Relaxed surfaces of LiNa8C3N15 (P4/mmm)

Miller indices refer to the conventional cell with roughly a = 7.0 Å, c = 7.2 Å. A slab's termination, or an adsorbate's site, needn't be the most stable one. Unless it was free, the lattice is the bulk crystal's, which may come from another functional.

A (101) slab (9 C, 3 Li, 45 N and 24 Na atoms), relaxed in r2SCAN with the first 38 atoms held:
81
Lattice="7.0392 0 0 0 10.0242 0 0 0 29.8548" pbc="T T F"
Na 1.865 2.628 12.422
Na 5.174 2.628 12.422
Li 0 0.138 12.586
N 2.284 0.138 12.586
C 3.52 0.138 12.586
N 4.755 0.138 12.586
N 0 5.15 12.586
N 1.177 5.15 12.586
N 5.862 5.15 12.586
Na 1.865 7.672 12.749
Na 5.174 7.672 12.749
N 3.52 6.814 14.227
N 0 8.558 14.212
N 0 1.841 14.265
N 3.52 3.505 14.253
Na 1.865 0.009 15.077
Na 5.174 0.009 15.077
N 0 2.679 15.091
N 3.52 2.679 15.091
Na 1.865 5.349 15.105
Na 5.174 5.349 15.105
C 0 7.691 15.091
C 3.52 7.691 15.091
N 3.52 1.852 15.93
N 0 3.516 15.917
N 0 6.823 15.971
N 3.52 8.567 15.956
Na 1.865 7.709 17.433
Na 5.174 7.709 17.433
N 0 0.207 17.597
N 1.177 0.207 17.597
N 5.862 0.207 17.597
Li 0 5.219 17.597
N 2.284 5.219 17.597
C 3.52 5.219 17.597
N 4.755 5.219 17.597
Na 1.865 2.729 17.761
Na 5.174 2.729 17.761
N 6.306 8.982 6.53
N 6.613 9.919 7.143
Na 4.903 7.278 7.251
N 2.127 4.891 7.736
C 3.353 4.962 7.684
N 4.592 5.023 7.677
N 6.919 0.855 7.776
Na 1.624 2.554 7.877
Na 5.256 2.736 7.869
Li 0.236 5.103 8.156
N 3.474 1.64 9.06
N 3.868 8.503 9.128
N 6.818 6.71 9.338
N 6.982 3.614 9.435
C 3.493 2.485 9.961
N 3.656 7.714 9.968
Na 1.778 0.237 10.111
Na 5.306 0.321 10.063
Na 5.063 5.002 10.126
N 6.963 7.601 10.078
C 7.019 2.691 10.248
Na 1.967 4.997 10.208
N 3.45 6.927 10.825
N 0.055 8.494 10.838
N 3.521 3.323 10.862
N 0.015 1.766 11.059
N 7.023 3.605 19.148
N 7.027 6.771 19.334
N 3.583 2.019 19.425
N 3.61 8.631 19.495
Na 1.906 0.349 19.916
C 0.073 2.718 20.007
Na 1.806 5.114 19.968
N 0.021 7.781 19.953
Na 5.312 0.462 20.086
Na 5.132 4.925 20.063
N 3.589 7.653 20.164
C 3.421 2.825 20.352
N 0.055 8.78 20.557
N 0.163 1.823 20.847
N 3.567 6.68 20.809
N 3.26 3.649 21.253
Na 1.556 2.709 22.398

A (112) slab (12 C, 4 Li, 60 N and 32 Na atoms), relaxed in r2SCAN with the first 34 atoms held:
108
Lattice="9.9549 0 0 0 12.2488 0 0 0 26.4205" pbc="T T F"
Na 0 7.268 11.57
Na 4.977 7.026 11.744
Na 4.977 1.291 11.776
Li 0 4.158 11.76
C 4.977 4.158 11.76
N 4.977 10.283 11.76
Na 0 1.049 11.95
N 1.615 2.846 12.701
N 8.34 2.846 12.701
N 1.656 8.937 12.725
N 8.299 8.937 12.725
N 4.977 10.968 12.716
N 4.977 4.876 12.761
Na 2.638 5.124 13.107
Na 7.317 5.124 13.107
C 2.489 2.136 13.21
C 7.466 2.136 13.21
N 2.489 8.26 13.21
N 7.466 8.26 13.21
Na 2.34 11.396 13.313
Na 7.615 11.396 13.313
N 3.362 1.426 13.719
N 6.593 1.426 13.719
N 0 5.552 13.704
N 3.321 7.583 13.695
N 6.634 7.583 13.695
N 0 11.645 13.66
Na 4.977 3.223 14.471
Na 0 2.98 14.644
C 0 0.113 14.66
Li 4.977 0.113 14.66
N 0 6.237 14.66
Na 0 9.495 14.676
Na 4.977 9.252 14.85
Na 1.934 6.595 7.243
N 6.362 4.48 7.541
Na 7.318 7.054 7.453
N 9.639 7.07 7.654
N 7.465 4.371 7.797
C 7.274 10.265 7.758
N 6.314 9.633 7.983
N 0.126 0.948 8.164
Na 5.239 11.885 8.493
C 9.734 7.897 8.555
Na 9.589 10.957 8.67
N 2.223 4.855 8.763
Na 9.648 4.939 8.8
N 3.328 7.709 8.762
N 0.005 1.764 8.983
Na 4.569 5.231 9.04
Li 5.302 8.251 9.131
N 9.806 8.727 9.474
N 3.476 0.581 9.766
N 9.839 2.594 9.828
N 6.551 6.959 9.811
N 6.676 0.853 9.911
C 1.891 5.24 9.888
N 3.481 7.603 9.936
N 2.578 12.227 10.225
N 7.463 0.096 10.345
Na 2.602 2.95 10.313
C 7.406 6.222 10.32
Na 7.684 9.174 10.336
Na 1.884 9.266 10.339
Na 7.361 3.207 10.418
N 4.959 3.466 10.738
N 1.678 11.64 10.702
N 8.246 5.492 10.838
N 5.047 9.645 10.776
N 8.249 11.59 10.786
N 1.521 5.542 11.021
N 6.499 10.978 15.399
N 3.272 4.93 15.635
N 0.069 6.875 15.644
N 3.269 11.028 15.583
N 9.937 0.805 15.683
N 6.656 4.88 15.718
Na 2.384 1.064 16.002
Na 7.579 1.321 16.107
N 2.485 4.175 16.076
Na 2.706 7.346 16.084
Na 6.862 7.254 16.082
C 2.428 10.298 16.101
N 7.555 4.293 16.195
N 1.699 3.419 16.51
N 8.458 8.917 16.485
C 6.868 11.28 16.533
N 4.862 1.677 16.593
N 1.574 9.562 16.609
N 8.454 3.69 16.655
N 4.829 7.793 16.947
Li 0.324 8.269 17.289
N 4.983 2.507 17.437
Na 9.547 11.289 17.381
Na 4.67 11.581 17.621
N 8.306 8.812 17.658
N 7.2 11.665 17.658
Na 4.612 5.563 17.751
Na 0.261 4.636 17.927
C 4.757 8.623 17.865
N 5.104 3.324 18.256
N 1.337 6.887 18.437
N 2.487 12.149 18.624
C 2.297 6.255 18.662
N 4.662 9.45 18.766
N 1.385 12.041 18.88
Na 2.341 9.466 18.967
Na 6.912 9.925 19.178

A (101) slab (9 C, 3 Li, 45 N and 24 Na atoms), relaxed in r2SCAN with the first 27 atoms held:
81
Lattice="7.0392 0 0 0 10.0242 0 0 0 28.3925" pbc="T T F"
Na 1.865 2.628 12.422
Na 5.174 2.628 12.422
Li 0 0.138 12.586
N 2.284 0.138 12.586
C 3.52 0.138 12.586
N 4.755 0.138 12.586
N 0 5.15 12.586
N 1.177 5.15 12.586
N 5.862 5.15 12.586
Na 1.865 7.672 12.749
Na 5.174 7.672 12.749
N 3.52 6.814 14.227
N 0 8.558 14.212
N 0 1.841 14.265
N 3.52 3.505 14.253
Na 1.865 0.009 15.077
Na 5.174 0.009 15.077
N 0 2.679 15.091
N 3.52 2.679 15.091
Na 1.865 5.349 15.105
Na 5.174 5.349 15.105
C 0 7.691 15.091
C 3.52 7.691 15.091
N 3.52 1.852 15.93
N 0 3.516 15.917
N 0 6.823 15.971
N 3.52 8.567 15.956
Na 1.862 7.63 7.405
Na 5.177 7.63 7.405
N 0 0.066 7.585
N 1.179 0.059 7.586
N 5.86 0.059 7.586
N 2.28 5.217 7.7
C 3.52 5.213 7.682
N 4.759 5.217 7.7
Na 1.841 2.714 7.762
Na 5.198 2.714 7.762
Li 0 5.127 8.04
N 3.52 1.745 9.05
N 0 6.943 9.005
N 3.52 8.428 9.062
N 0 3.538 9.154
N 3.52 7.639 9.941
N 0 7.723 9.895
C 0 2.643 10.015
C 3.52 2.582 9.958
Na 1.882 0.292 10.11
Na 5.157 0.292 10.11
Na 1.928 4.991 10.208
Na 5.112 4.991 10.208
N 3.52 6.859 10.817
N 0 8.51 10.76
N 0 1.76 10.861
N 3.52 3.407 10.867
N 0 0.185 17.38
N 1.174 0.19 17.385
N 5.865 0.19 17.385
Na 1.9 7.765 17.524
Na 5.139 7.765 17.524
N 2.283 5.261 17.572
C 3.52 5.258 17.588
N 4.756 5.261 17.572
Na 1.858 2.821 17.884
Na 5.181 2.821 17.884
Li 0 5.583 17.975
N 0 7.423 19.081
N 3.52 2.093 19.446
N 3.52 8.742 19.41
N 0 2.09 19.461
C 0 3.295 19.678
N 0 4.519 19.791
Na 1.781 0.565 19.905
Na 5.258 0.565 19.905
N 0 8.246 19.927
C 3.52 2.978 20.322
N 3.52 7.92 20.262
Na 1.896 5.385 20.693
Na 5.143 5.385 20.693
N 0 9.073 20.755
N 3.52 7.106 21.1
N 3.52 3.845 21.174

A (211) slab (12 C, 4 Li, 60 N and 32 Na atoms), relaxed in r2SCAN with the first 49 atoms held:
108
Lattice="10.0242 0 0 -0.1381 12.248 0 0 0 27.6007" pbc="T T F"
N 0 2.733 11.301
Na 2.49 3.108 11.55
Na 7.534 2.839 11.738
C 2.472 6.096 11.73
N 7.484 6.096 11.73
Na 7.433 9.353 11.722
N 2.402 12.22 11.73
C 7.415 12.22 11.73
Na 2.453 9.085 11.911
N 5.012 3.369 12.207
N 1.604 5.376 12.236
N 8.321 5.42 12.205
N 4.943 9.46 12.16
N 1.576 11.534 12.212
N 8.291 11.513 12.227
Na 5.211 0.912 13.092
Na 9.895 0.934 13.076
Li 0 4.046 13.171
N 5.012 4.046 13.171
Na 4.813 7.179 13.249
C 4.943 10.17 13.171
Na 0.13 7.157 13.265
N 1.703 2.671 14.136
N 8.42 2.715 14.105
N 5.012 4.722 14.134
N 1.595 8.826 14.114
N 8.31 8.805 14.129
N 4.943 10.88 14.181
Na 7.433 11.255 14.43
N 2.541 1.995 14.611
C 7.553 1.995 14.611
Na 2.49 5.252 14.603
C 2.472 8.119 14.611
N 7.484 8.119 14.611
Na 2.453 10.986 14.619
Na 7.534 4.983 14.791
N 0 5.358 15.04
N 3.378 1.319 15.085
N 6.685 1.275 15.116
N 3.348 7.411 15.107
N 6.657 7.433 15.092
N -0.069 11.516 15.087
Na 0.13 9.058 15.973
Na 4.813 9.081 15.957
Na 5.211 3.055 16.145
Na 9.895 3.078 16.129
C 0 6.068 16.051
N -0.069 12.192 16.051
Li 4.943 12.192 16.051
Na 9.909 3.279 7.517
N 7.546 2.875 7.593
Li -0.122 11.924 8.213
N 1.401 4.741 8.376
N 1.808 11.301 8.465
N 7.329 3.482 8.579
N 8.394 10.914 8.686
C 2.353 4.109 8.84
N 2.293 10.32 8.902
Na 7.68 0.839 9.027
Na 2.584 1.337 8.96
Na 2.144 6.926 8.95
C 7.437 10.228 9.063
N 0.109 1.436 9.198
N 3.294 3.483 9.335
N 9.779 7.204 9.339
N 2.779 9.36 9.362
N 6.485 9.584 9.496
N 7.134 4.075 9.576
Na 4.927 4.908 10.202
C 0.053 2.081 10.255
Na -0.027 4.974 10.329
N 9.797 7.904 10.269
Na 5.073 11.206 10.438
Li 5.253 8.347 10.493
Na 9.818 10.908 10.646
N 6.682 0.677 11.207
N 3.353 6.777 11.189
N 9.829 8.604 11.228
N 3.378 0.648 11.25
N 6.616 6.768 11.319
N 3.313 4.693 16.947
N 0.062 0.668 16.98
N 3.515 11.126 16.959
N 6.884 4.691 17.059
N 0.009 6.697 17.113
N 6.72 11.199 17.175
Na 7.563 7.028 17.348
Na 2.416 7.348 17.312
N 7.416 10.25 17.304
C 2.638 10.306 17.314
Na 7.511 1.234 17.449
N 2.496 3.977 17.393
N 8.101 9.318 17.416
Na 2.61 0.929 17.611
N 1.78 9.511 17.633
N 1.664 3.267 17.824
C 7.63 4.026 17.77
N 5.007 1.565 18.14
N 5.18 7.674 18.325
N 8.395 3.344 18.472
Na 5.062 5.318 18.45
Na 0.081 4.911 18.652
Na 4.899 11.525 18.803
C 4.979 2.488 18.978
N 5.232 8.569 19.109
N 4.976 3.405 19.792
N 5.289 9.449 19.865
Na 7.119 3.081 20.372

A (221) slab (15 C, 5 Li, 75 N and 40 Na atoms), relaxed in r2SCAN with the first 52 atoms held:
135
Lattice="9.9549 0 0 4.9774 15.1166 0 0 0 27.0056" pbc="T T F"
Na 9.955 7.435 11.271
N 4.977 0.62 11.372
N 3.362 5.632 11.41
N 6.593 5.632 11.41
N 4.977 1.731 11.76
N 7.466 9.289 11.76
N 12.444 9.289 11.76
N 4.977 2.841 12.147
N 8.34 12.946 12.11
N 11.57 12.946 12.11
Na 4.977 11.142 12.248
Na 2.34 3.535 12.389
Na 7.615 3.535 12.389
N 9.955 3.938 12.529
N 8.299 9.015 12.546
N 11.611 9.015 12.546
Na 9.955 11.044 12.53
Li 4.977 5.1 12.935
C 9.955 5.1 12.935
C 7.466 12.658 12.935
C 12.444 12.658 12.935
N 1.656 1.185 13.324
N 8.299 1.185 13.324
N 9.955 6.262 13.34
Na 4.977 14.272 13.34
Na 2.34 6.665 13.48
Na 7.615 6.665 13.48
Na 9.955 14.174 13.621
N 4.977 7.359 13.722
N 6.593 12.371 13.759
N 13.317 12.371 13.759
N 2.489 0.911 14.11
N 7.466 0.911 14.11
N 4.977 8.469 14.11
N 3.362 4.568 14.46
N 6.593 4.568 14.46
N 4.977 9.58 14.497
Na 9.955 2.764 14.598
Na 7.615 10.274 14.739
Na 12.295 10.274 14.739
N 3.321 0.637 14.896
N 6.634 0.637 14.896
Na 4.977 2.666 14.879
N 9.955 10.676 14.879
C 2.489 4.28 15.285
C 7.466 4.28 15.285
Li 4.977 11.839 15.285
C 9.955 11.839 15.285
Na 9.955 5.895 15.69
N 8.299 7.924 15.674
N 11.611 7.924 15.674
N 9.955 13.001 15.69
Na 4.977 13.401 7.437
N 6.692 14.921 7.573
N 13.218 14.921 7.573
Na 2.905 4.701 7.691
Na 7.05 4.701 7.691
N 4.977 5.514 7.763
C 4.977 6.663 8.207
Na 4.977 0.555 8.344
C 7.522 14.517 8.375
C 12.388 14.517 8.375
N 3.497 2.675 8.708
N 6.458 2.675 8.708
N 4.977 7.798 8.682
Li 9.955 6.606 8.921
Na 9.955 0.693 8.961
Na 2.768 8.305 8.959
Na 7.186 8.305 8.959
N 9.955 8.592 8.998
N 8.362 14.135 9.209
N 11.548 14.135 9.209
N 2.598 2.456 9.429
N 7.357 2.456 9.429
N 9.955 9.705 9.435
N 8.258 5.956 9.602
N 11.651 5.956 9.602
N 4.977 12.228 9.685
N 9.955 10.779 9.87
Na 4.977 4.284 9.99
Na 7.408 12.15 10.028
Na 12.502 12.15 10.028
N 1.704 2.249 10.164
N 8.251 2.249 10.164
Na 9.955 3.959 10.278
C 4.977 13.295 10.313
Li 9.955 13.764 10.4
C 2.539 5.79 10.513
C 7.416 5.79 10.513
N 4.977 14.355 10.944
N 3.316 9.566 10.961
N 6.639 9.566 10.961
Na 4.977 7.57 11.108
Na 7.286 15.006 11.181
Na 12.623 15.006 11.181
Na 4.977 5.77 15.979
Na 7.546 13.214 15.98
Na 12.364 13.214 15.98
N 4.977 14.236 15.982
N 1.635 3.997 16.132
N 8.319 3.997 16.132
N 9.955 0.231 16.339
N 2.542 7.633 16.39
N 7.413 7.633 16.39
N 9.955 1.36 16.681
N 6.497 11.21 16.729
N 13.412 11.21 16.729
Na 9.955 9.311 16.967
Na 9.955 14.947 17.03
Li 9.955 3.345 17.121
N 3.432 7.338 17.098
N 6.523 7.338 17.098
Na 2.612 1.804 17.179
Na 7.343 1.804 17.179
N 4.977 2.224 17.18
Na 4.977 9.368 17.19
C 7.381 10.777 17.506
C 12.529 10.777 17.506
C 4.977 3.372 17.632
N 7.757 14.727 17.94
N 12.153 14.727 17.94
N 4.977 4.531 18.048
N 9.955 6.426 18.146
N 8.227 10.326 18.25
N 11.682 10.326 18.25
Na 2.781 5.322 18.281
Na 7.174 5.322 18.281
Na 4.977 12.26 18.375
N 9.955 5.329 18.568
N 7.245 14.062 18.786
N 12.665 14.062 18.786
N 9.955 4.212 18.964
Na 9.955 11.161 19.408
N 6.744 13.404 19.598
N 13.166 13.404 19.598
